Relaxed structures: Fm-3m CaS(100) on F-43m CdS(100)

2 cells of CaS(100) on 2 of CdS(100), with [010] along [001]; the film is strained by +3.1% and +3.1% in the plane and −1.0% along its normal. The learned potential PET-MAD placed the film on the substrate, for up to three pairs of terminations. DFT then relaxed up to 6 Å on each side of the interface, with the rest of the substrate held and the rest of the film rigid, and the same atoms of each slab alone.

The interface (14 Ca, 16 Cd and 30 S atoms), relaxed in r2SCAN+rVV10:
60
Lattice="4.1451 4.1451 0 -4.1451 4.1451 0 0 0 53.76" pbc="T T F"
Cd 0.002 8.282 6.667
S -1.817 4.143 6.868
S 1.823 4.144 6.871
Cd -2.072 2.071 8.361
Cd -2.072 6.214 8.358
S 0.001 2.061 9.844
S 0 6.23 9.843
Cd 0 0 11.293
Cd 0 4.145 11.293
S -2.072 4.145 12.759
S 2.072 4.145 12.759
Cd -2.072 2.072 14.224
Cd 2.073 2.073 14.224
S 0 2.072 15.69
S 0 6.218 15.69
Cd 0 0 17.155
Cd 0 4.145 17.155
S -2.072 4.145 18.621
S 2.072 4.145 18.621
Cd -2.072 2.072 20.086
Cd 2.072 2.072 20.086
S 0 2.072 21.552
S 0 6.218 21.552
Cd 0 0 23.017
Cd 0 4.145 23.017
S -2.061 4.145 24.479
S 2.062 4.145 24.459
Cd 2.06 2.091 25.937
Cd 2.059 6.199 25.938
S -0.004 1.826 27.387
S -0.004 6.467 27.388
Cd -0.161 4.146 28.04
Ca 0.07 1.904 30.247
S -1.88 4.146 30.184
S 1.995 4.146 30.194
Ca 0.072 6.387 30.247
S 0.072 2.029 33.025
Ca -1.952 4.146 33.024
Ca 2.098 4.146 33.007
S 0.072 6.263 33.025
Ca 0.073 2.073 35.828
S -1.999 4.146 35.828
S 2.146 4.146 35.828
Ca 0.073 6.218 35.828
S 0.073 2.073 38.643
Ca -1.999 4.146 38.643
Ca 2.146 4.146 38.643
S 0.073 6.218 38.643
Ca 0.073 2.073 41.458
S -1.999 4.146 41.458
S 2.146 4.146 41.458
Ca 0.073 6.218 41.458
S 0.072 2.073 44.257
Ca -1.998 4.145 44.289
Ca 2.147 4.145 44.289
S 0.072 6.218 44.257
Ca 0.075 2.07 47.011
Ca 0.075 6.215 47.011
S -1.998 4.144 47.097
S 2.147 4.144 47.097

The strained slab of Fm-3m CaS(100) alone (14 Ca and 14 S atoms), relaxed in r2SCAN+rVV10:
28
Lattice="4.1451 4.1451 0 -4.1451 4.1451 0 0 0 30.24" pbc="T T F"
S -1.994 4.146 6.665
S 2.151 4.147 6.667
Ca 0.078 2.072 6.753
Ca 0.079 6.214 6.752
S 0.075 2.075 9.507
Ca -1.997 4.148 9.475
Ca 2.15 4.145 9.475
S 0.076 6.22 9.506
Ca 0.077 2.076 12.306
S -1.995 4.148 12.306
S 2.15 4.148 12.306
Ca 0.077 6.221 12.306
S 0.077 2.076 15.121
Ca -1.995 4.148 15.121
Ca 2.15 4.148 15.121
S 0.077 6.221 15.121
Ca 0.077 2.076 17.936
S -1.995 4.148 17.936
S 2.15 4.148 17.936
Ca 0.077 6.221 17.936
S 0.076 2.075 20.735
S 0.076 6.22 20.735
Ca -1.994 4.147 20.767
Ca 2.151 4.147 20.767
Ca 0.079 2.072 23.489
Ca 0.079 6.217 23.489
S -1.994 4.146 23.575
S 2.151 4.146 23.575

The interface (14 Ca, 16 Cd and 30 S atoms), relaxed in r2SCAN+rVV10:
60
Lattice="4.1451 4.1451 0 -4.1451 4.1451 0 0 0 57.6" pbc="T T F"
S 1.972 4.136 7.263
Cd 2.097 2.537 9.022
Cd 2.101 5.748 9.01
S 0.008 2.068 10.425
S 0.016 6.221 10.421
Cd -4.126 4.144 11.898
Cd -0.021 4.146 11.893
S -2.072 4.145 13.351
S 2.072 4.145 13.351
Cd -2.072 2.072 14.817
Cd 2.073 2.073 14.817
S 0 2.072 16.282
S 0 6.218 16.282
Cd 0 0 17.748
Cd 0 4.145 17.748
S -2.072 4.145 19.213
S 2.072 4.145 19.213
Cd -2.072 2.072 20.679
Cd 2.072 2.072 20.679
S 0 2.072 22.144
S 0 6.218 22.144
Cd 0 0 23.61
Cd 0 4.145 23.61
S -2.072 4.145 25.075
S 2.072 4.145 25.075
Cd 2.073 2.083 26.534
Cd 2.072 6.208 26.534
S 0 2.072 28.009
S 0 6.216 28.009
Cd -3.788 4.144 29.44
Cd -0.358 4.144 29.442
S -2.074 4.141 31.108
S 0.118 4.138 33.441
S 4.013 4.138 33.441
Ca -2.08 2.124 33.465
Ca -2.08 6.152 33.465
S -2.08 2.095 36.242
Ca 0.017 4.138 36.236
Ca 4.114 4.138 36.236
S -2.08 6.181 36.242
Ca 2.066 2.065 39.048
S -0.007 4.138 39.048
S 4.138 4.138 39.048
Ca 2.066 6.21 39.048
S 2.066 2.065 41.863
Ca -0.007 4.138 41.863
Ca 4.138 4.138 41.863
S 2.066 6.21 41.863
Ca 2.066 2.065 44.678
S -0.007 4.138 44.678
S 4.138 4.138 44.678
Ca 2.066 6.21 44.678
S 2.064 2.065 47.477
Ca -0.005 4.137 47.509
S 2.064 6.21 47.477
Ca -0.005 8.282 47.509
Ca -2.077 6.207 50.231
Ca 2.068 6.207 50.231
S -0.006 4.136 50.317
S -0.006 8.281 50.317
